Relaxed surfaces of VW4Si3 (I4/mcm)

Miller indices refer to the conventional cell with roughly a = 9.6 Å, c = 4.9 Å. A slab's termination, or an adsorbate's site, needn't be the most stable one. Unless it was free, the lattice is the bulk crystal's, which may come from another functional.

A (110) slab (24 Si, 8 V and 32 W atoms), relaxed in r2SCAN:
64
Lattice="7.2106 0 0 -3.217 9.0795 0 0 0 28.3332" pbc="T T F"
Si 6.758 1.148 7.358
Si 5.922 3.407 7.365
Si 3.179 1.137 8.392
Si 1.64 5.688 8.371
W 1.087 2.956 8.467
W 3.663 3.835 8.506
W 2.141 8.43 8.493
W -0.325 7.544 8.62
W 0.947 0.286 9.373
W 5.414 1.921 9.437
W -0.676 4.924 9.356
W 3.856 6.463 9.439
V 2.798 2.264 10.746
V 1.973 4.541 10.738
V 1.183 6.795 10.748
V 3.606 0.007 10.762
Si 0.282 2.643 10.767
Si 4.499 4.17 10.785
Si -1.323 7.207 10.811
Si 2.895 8.666 10.803
W 0.956 0.337 12.094
W 5.448 1.933 12.127
W -0.651 4.881 12.089
W 3.841 6.466 12.101
Si 3.199 1.136 12.979
Si 1.595 5.672 12.973
W 1.134 2.957 13.146
W 3.657 3.849 13.153
W -0.47 7.496 13.17
W 2.058 8.393 13.174
Si -0.4 1.133 14.17
Si 6.002 3.407 14.163
Si 5.2 5.67 14.164
Si -2.815 7.949 14.17
W 1.945 0.691 15.18
W 4.468 1.583 15.187
W 0.327 5.226 15.159
W 2.855 6.123 15.164
Si 2.403 3.403 15.354
Si 0.791 7.947 15.36
W 0.155 2.607 16.206
W 4.646 4.203 16.239
W -1.456 7.153 16.232
W 3.036 8.739 16.244
Si 1.104 0.37 17.548
Si -0.51 4.953 17.53
Si 3.708 6.412 17.522
Si 5.321 1.897 17.567
V 2.804 2.275 17.587
V 1.996 4.532 17.571
V 1.202 6.825 17.585
V 0.412 9.079 17.595
W 0.188 2.619 18.897
W -1.471 7.156 18.894
W 4.655 4.253 18.96
W 3.061 8.695 18.977
W 2.71 6.075 19.714
W 1.939 0.705 19.827
W 0.244 5.189 19.84
W 4.515 1.583 19.866
Si 2.424 3.403 19.941
Si 0.745 7.932 19.962
Si -0.32 1.133 20.969
Si -1.156 3.391 20.975

A (110) slab (12 Si, 4 V and 16 W atoms), relaxed in r2SCAN with the first 12 atoms held:
32
Lattice="4.8163 0 0 2.4082 6.7966 0 0 0 27.3299" pbc="T T F"
W 4.816 1.003 12.108
W 4.816 5.793 12.108
Si 4.816 3.398 12.979
W 2.408 2.059 13.163
W 2.408 4.738 13.163
Si 1.204 0 14.167
Si 3.612 0 14.167
W 4.816 2.059 15.17
W 4.816 4.738 15.17
Si 2.408 3.398 15.354
W 2.408 1.003 16.226
W 2.408 5.793 16.226
Si 1.204 0 7.357
Si 3.612 0 7.357
Si 4.816 3.398 8.425
W 2.408 2.037 8.465
W 2.408 4.76 8.465
W 4.816 1.036 9.426
W 4.816 5.761 9.426
Si 2.408 1.174 10.782
V 3.621 3.398 10.759
V 6.011 3.398 10.759
Si 2.408 5.622 10.782
Si 4.816 1.158 17.525
Si 4.816 5.638 17.525
V 1.214 3.398 17.59
V 3.602 3.398 17.59
W 2.408 0.975 18.943
W 2.408 5.822 18.943
W 4.816 2.109 19.747
W 4.816 4.688 19.747
Si 2.408 3.398 19.979

A (101) slab (18 Si, 6 V and 24 W atoms), relaxed in r2SCAN:
48
Lattice="7.2106 0 0 0.8043 7.1656 0 0 0 26.989" pbc="T T F"
W 1.423 4.161 7.719
Si 5.537 0.643 7.838
Si 1.974 1.7 7.771
V 6.187 5.295 8.082
W 4.255 2.899 8.198
Si 3.579 5.325 8.307
W 1.404 6.772 8.398
W 6.895 2.606 8.854
W 3.502 0.301 9.422
Si 7.671 4.799 10.002
W 2.521 3.308 10.096
V 5.186 4.682 10.216
Si 1.23 1.113 10.252
W 6.872 7.164 10.412
Si 4.796 2.203 10.649
W 2.584 5.83 11.015
W 7.045 2.771 11.677
Si 4.817 6.416 12.021
W 2.756 1.452 12.293
Si 0.408 0.352 12.413
V 4.413 3.949 12.411
W 7.05 5.312 12.547
Si 1.92 3.817 12.78
W 5.272 1.166 13.175
W 2.743 6 13.814
Si 6.095 3.348 14.209
W 0.965 1.854 14.442
V 3.602 3.217 14.578
Si 7.607 6.813 14.576
W 5.259 5.714 14.696
Si 3.198 0.75 14.968
W 0.97 4.395 15.312
W 5.43 1.336 15.974
Si 3.219 4.963 16.34
W 1.143 0.001 16.577
Si 6.785 6.052 16.737
V 2.829 2.483 16.773
W 5.494 3.857 16.893
Si 0.343 2.367 16.987
W 4.513 6.865 17.567
W 1.119 4.56 18.135
W 6.611 0.394 18.591
Si 4.435 1.84 18.682
W 3.76 4.267 18.791
V 1.828 1.871 18.907
Si 6.041 5.465 19.218
Si 2.478 6.522 19.151
W 6.592 3.005 19.27

A (100) slab (18 Si, 6 V and 24 W atoms), relaxed in r2SCAN:
48
Lattice="4.8163 0 0 0 9.6118 0 0 0 29.6328" pbc="T T F"
W 2.408 0.657 7.692
W 0 8.955 7.692
Si 0 1.728 8.365
Si 2.408 7.884 8.365
W 2.408 2.583 9.379
W 0 7.029 9.379
Si 1.204 4.806 9.741
Si 3.612 4.806 9.741
V 1.204 0 10.051
V 3.612 0 10.051
W 0 2.668 10.754
W 2.408 6.944 10.754
Si 2.408 1.568 11.629
Si 0 8.044 11.629
W 2.408 4.102 12.118
W 0 5.51 12.118
W 0 0.767 12.658
W 2.408 8.845 12.658
Si 0 3.252 13.255
Si 2.408 6.36 13.255
W 2.408 2.184 14.066
W 0 7.428 14.066
Si 1.204 0 14.816
Si 3.612 0 14.816
V 1.204 4.806 14.816
V 3.612 4.806 14.816
W 0 2.184 15.567
W 2.408 7.428 15.567
Si 2.408 3.252 16.378
Si 0 6.36 16.378
W 2.408 0.767 16.975
W 0 8.845 16.975
W 0 4.102 17.515
W 2.408 5.51 17.515
Si 0 1.568 18.003
Si 2.408 8.044 18.003
W 2.408 2.668 18.879
W 0 6.944 18.879
V 1.204 0 19.582
V 3.612 0 19.582
Si 1.204 4.806 19.892
Si 3.612 4.806 19.892
W 0 2.583 20.254
W 2.408 7.029 20.254
Si 2.408 1.728 21.268
Si 0 7.884 21.268
W 0 0.657 21.94
W 2.408 8.955 21.94

A (211) slab (24 Si, 8 V and 32 W atoms), relaxed in r2SCAN:
64
Lattice="7.2106 0 0 -2.4128 9.6211 0 0 0 27.4905" pbc="T T F"
Si 3.194 4.888 7.433
W 1.024 3.628 7.697
Si 6.025 2.238 7.898
Si -1.015 7.182 7.946
V 3.51 2.346 8.176
W 5.477 4.743 8.529
W 1.195 6.1 8.639
W 0.306 9.237 8.87
W 3.723 6.746 9.183
W 0.943 1.688 9.327
W 5.253 0.28 9.411
Si -2.075 8.822 9.407
V 2.818 3.94 9.75
Si 0.296 4.292 10.087
Si 3.215 1.612 10.544
W 5.458 2.849 10.46
Si 1.645 7.922 10.521
W -0.69 6.818 10.612
Si 4.514 5.327 11.067
Si 6.819 0.771 11.312
V 2.017 5.588 11.353
W 3.884 7.937 11.734
W -0.484 9.365 11.695
W 1.13 2.802 11.929
W 4.473 0.388 12.379
W 3.661 3.449 12.55
W -0.65 4.909 12.54
Si 6 2.396 12.935
V 1.191 7.231 12.926
Si -1.303 7.505 13.219
Si 1.588 4.877 13.737
W 3.844 6.04 13.655
W 0.149 0.387 13.836
Si 2.405 1.55 13.754
Si 2.884 8.542 14.271
Si 5.204 4.03 14.556
V 0.39 8.817 14.564
W 0.332 2.978 14.941
W 4.643 1.517 14.951
W -0.479 6.038 15.111
W 2.863 3.625 15.562
W 2.065 6.682 15.795
W 4.907 8.11 15.757
V 1.977 0.839 16.138
Si 4.385 5.655 16.178
Si 6.691 1.099 16.423
Si 0.779 4.815 16.947
W 2.27 9.229 16.879
W 5.747 3.577 17.031
Si -0.064 8.125 16.97
Si 3.697 2.134 17.403
V 1.175 2.486 17.74
W -1.26 6.147 18.079
Si 3.656 7.225 18.083
W 3.05 4.738 18.163
W -2.142 9.301 18.308
W 1.274 6.811 18.621
W 2.798 0.326 18.852
W 5.727 1.683 18.962
V 0.483 4.08 19.314
Si 2.596 8.865 19.545
Si 5.179 4.188 19.593
W 2.97 2.798 19.793
Si 0.8 1.538 20.057

A (001) slab (30 Si, 10 V and 40 W atoms), relaxed in r2SCAN with the first 32 atoms held:
80
Lattice="9.6118 0 0 0 9.6118 0 0 0 25.5767" pbc="T T F"
W 7.446 0.747 10.982
Si 3.243 1.563 10.982
W 0.747 2.165 10.982
W 5.552 2.64 10.982
Si 8.049 3.243 10.982
W 2.64 4.059 10.982
W 6.971 5.552 10.982
Si 1.563 6.369 10.982
W 4.059 6.971 10.982
W 8.865 7.446 10.982
Si 6.369 8.049 10.982
W 2.165 8.865 10.982
Si 0 0 12.186
V 4.806 0 12.186
V 0 4.806 12.186
Si 4.806 4.806 12.186
W 2.165 0.747 13.39
Si 6.369 1.563 13.39
W 8.865 2.165 13.39
W 4.059 2.64 13.39
Si 1.563 3.243 13.39
W 6.971 4.059 13.39
W 2.64 5.552 13.39
Si 8.049 6.369 13.39
W 5.552 6.971 13.39
W 0.747 7.446 13.39
Si 3.243 8.049 13.39
W 7.446 8.865 13.39
Si 0 0 14.594
V 4.806 0 14.594
V 0 4.806 14.594
Si 4.806 4.806 14.594
Si 0 0 7.355
Si 4.806 4.806 7.355
V 4.806 0 7.558
V 0 4.806 7.558
Si 6.462 1.656 8.549
Si 1.656 3.15 8.549
Si 7.956 6.462 8.549
Si 3.15 7.956 8.549
W 2.182 0.64 8.621
W 8.972 2.182 8.621
W 4.166 2.624 8.621
W 6.988 4.166 8.621
W 2.624 5.446 8.621
W 5.446 6.988 8.621
W 0.64 7.43 8.621
W 7.43 8.972 8.621
Si 0 0 9.772
V 4.806 0 9.77
V 0 4.806 9.77
Si 4.806 4.806 9.772
W 7.425 0.734 15.798
Si 3.261 1.545 15.785
W 0.734 2.187 15.798
W 5.54 2.619 15.798
Si 8.067 3.261 15.785
W 2.619 4.071 15.798
W 6.993 5.54 15.798
Si 1.545 6.351 15.785
W 4.071 6.993 15.798
W 8.877 7.425 15.798
Si 6.351 8.067 15.785
W 2.187 8.877 15.798
Si 0 0 17.125
Si 4.806 4.806 17.125
V 4.806 0 17.28
V 0 4.806 17.28
W 2.195 0.709 18.009
W 8.903 2.195 18.009
W 4.097 2.611 18.009
W 7.001 4.097 18.009
W 2.611 5.515 18.009
W 5.515 7.001 18.009
W 0.709 7.417 18.009
W 7.417 8.903 18.009
Si 6.402 1.596 18.36
Si 1.596 3.209 18.36
Si 8.015 6.402 18.36
Si 3.209 8.015 18.36

A (112) slab (30 Si, 10 V and 40 W atoms), relaxed in r2SCAN:
80
Lattice="7.2106 0 0 0 13.5932 0 0 0 26.0894" pbc="T T F"
V 4.35 3.398 7.562
Si 1.898 3.398 7.83
Si 0.252 0.15 8.116
Si 0.252 6.646 8.116
W 1.655 8.793 8.067
W 1.655 11.596 8.067
W 2.682 1.025 8.248
W 2.682 5.772 8.248
Si 4.033 7.961 8.451
Si 4.033 12.429 8.451
W 5.261 1.047 9.006
W 5.261 5.75 9.006
Si 6.099 3.398 9.285
W 6.354 8.777 9.294
W 6.354 11.613 9.294
V 3.572 10.195 9.427
V 3.605 3.398 9.673
W 0.958 2.051 9.951
W 0.958 4.745 9.951
Si 1.106 10.195 10.169
W 1.941 7.79 10.36
W 1.941 12.6 10.36
Si 6.821 0.008 10.723
Si 6.821 6.789 10.723
Si 3.216 1.182 10.81
Si 3.216 5.615 10.81
W 4.481 7.818 11.22
W 4.481 12.572 11.22
Si 5.321 10.195 11.378
W 5.459 2.059 11.583
W 5.459 4.738 11.583
V 2.799 3.398 11.939
V 2.868 10.195 11.904
W 0.119 8.86 12.238
W 0.119 11.53 12.238
Si 0.316 3.398 12.285
W 1.132 0.992 12.591
W 1.132 5.805 12.591
Si 6.004 6.801 13.045
Si 2.399 7.995 13.045
Si 2.399 12.395 13.045
Si 6.004 13.589 13.045
W 3.665 0.992 13.499
W 3.665 5.805 13.499
Si 4.482 3.398 13.805
W 4.679 8.86 13.851
W 4.679 11.53 13.851
V 1.999 3.398 14.151
V 1.929 10.195 14.185
W 6.55 2.059 14.506
W 6.55 4.738 14.506
Si 6.688 10.195 14.712
W 0.317 7.818 14.869
W 0.317 12.572 14.869
Si 1.582 1.182 15.279
Si 1.582 5.615 15.279
Si 5.188 0.008 15.366
Si 5.188 6.789 15.366
W 2.856 7.79 15.729
W 2.856 12.6 15.729
Si 3.692 10.195 15.92
W 3.84 2.051 16.139
W 3.84 4.745 16.139
V 1.193 3.398 16.416
V 1.226 10.195 16.663
Si 5.91 3.398 16.804
W 5.654 8.777 16.795
W 5.654 11.613 16.795
W 6.747 1.047 17.084
W 6.747 5.75 17.084
Si 0.765 7.961 17.638
Si 0.765 12.429 17.638
W 2.116 1.025 17.841
W 2.116 5.772 17.841
Si 4.546 0.15 17.973
Si 4.546 6.646 17.973
W 3.143 8.793 18.023
W 3.143 11.596 18.023
Si 2.9 3.398 18.26
V 0.448 3.398 18.527

A (321) slab (30 Si, 10 V and 40 W atoms), relaxed in r2SCAN:
80
Lattice="7.2106 0 0 3.1893 13.2289 0 0 0 25.5305" pbc="T T F"
Si 6.097 6.241 7.343
Si 3.168 4.068 7.432
Si 1.931 0.108 7.638
W 7.687 8.22 7.755
V 7.638 12.834 7.835
W 1.066 2.732 7.906
W 5.734 10.784 7.916
Si 5.242 8.311 8.193
Si 6.052 1.464 8.255
W 8.357 5.471 8.28
W 2.922 9.198 8.288
W 5.477 4.087 8.521
Si 8.123 10.614 8.494
W 3.692 6.299 8.648
W 3.026 12.039 8.559
V 3.58 1.777 8.678
Si 8.847 7.666 9.791
V 2.796 3.641 9.9
Si 4.427 10.264 9.888
W 0.919 1.353 9.985
W 6.487 6.649 10.017
W 5.901 12.414 9.96
Si 7.497 4.048 10.1
W 8.478 13.218 10.332
W 6.764 9.403 10.42
W 5.469 2.712 10.793
Si 4.505 5.274 10.807
W 3.927 7.974 10.862
W 9.242 10.167 10.892
V 2.009 5.601 11.044
Si 3.574 12.24 11.013
Si 3.214 1.555 11.17
Si 7.221 11.639 11.979
Si 6.802 0.968 12.189
W 1.139 3.048 12.249
V 8.391 7.566 12.196
W 6.564 5.242 12.352
Si 5.93 7.94 12.409
W 4.966 10.516 12.368
W 3.673 3.819 12.72
W 1.929 0.076 12.811
Si 2.862 9.183 13.122
W 3.826 6.607 13.163
W 9.438 11.881 13.179
W 4.463 0.847 13.281
Si 6.011 2.927 13.342
V 7.611 9.558 13.335
Si 1.571 5.485 13.551
Si 2.388 2.34 14.36
Si 5.218 4.884 14.518
V 6.783 11.523 14.487
W 6.76 6.957 14.639
W 7.344 1.182 14.738
W 4.864 9.15 14.668
Si 4.287 11.85 14.724
W 2.027 7.721 15.11
W 7.524 3.906 15.199
Si 8.505 13.076 15.431
W 4.683 2.542 15.545
W 9.515 10.475 15.514
V 2.806 0.254 15.63
W 2.891 4.71 15.57
Si 4.364 6.86 15.642
Si 7.155 9.458 15.74
V 2.022 2.118 16.853
W 5.099 10.825 16.883
W 5.765 5.085 16.971
Si 7.879 6.509 17.036
W 3.314 13.037 17.009
W 5.869 7.926 17.243
Si 6.76 2.431 17.276
Si 3.549 8.812 17.338
W 7.645 11.653 17.251
W 4.536 1.163 17.624
W 3.057 6.34 17.615
V 1.154 4.289 17.695
W 8.315 8.904 17.776
Si 3.671 3.787 17.893
Si 5.623 13.056 18.098
Si 2.695 10.882 18.187
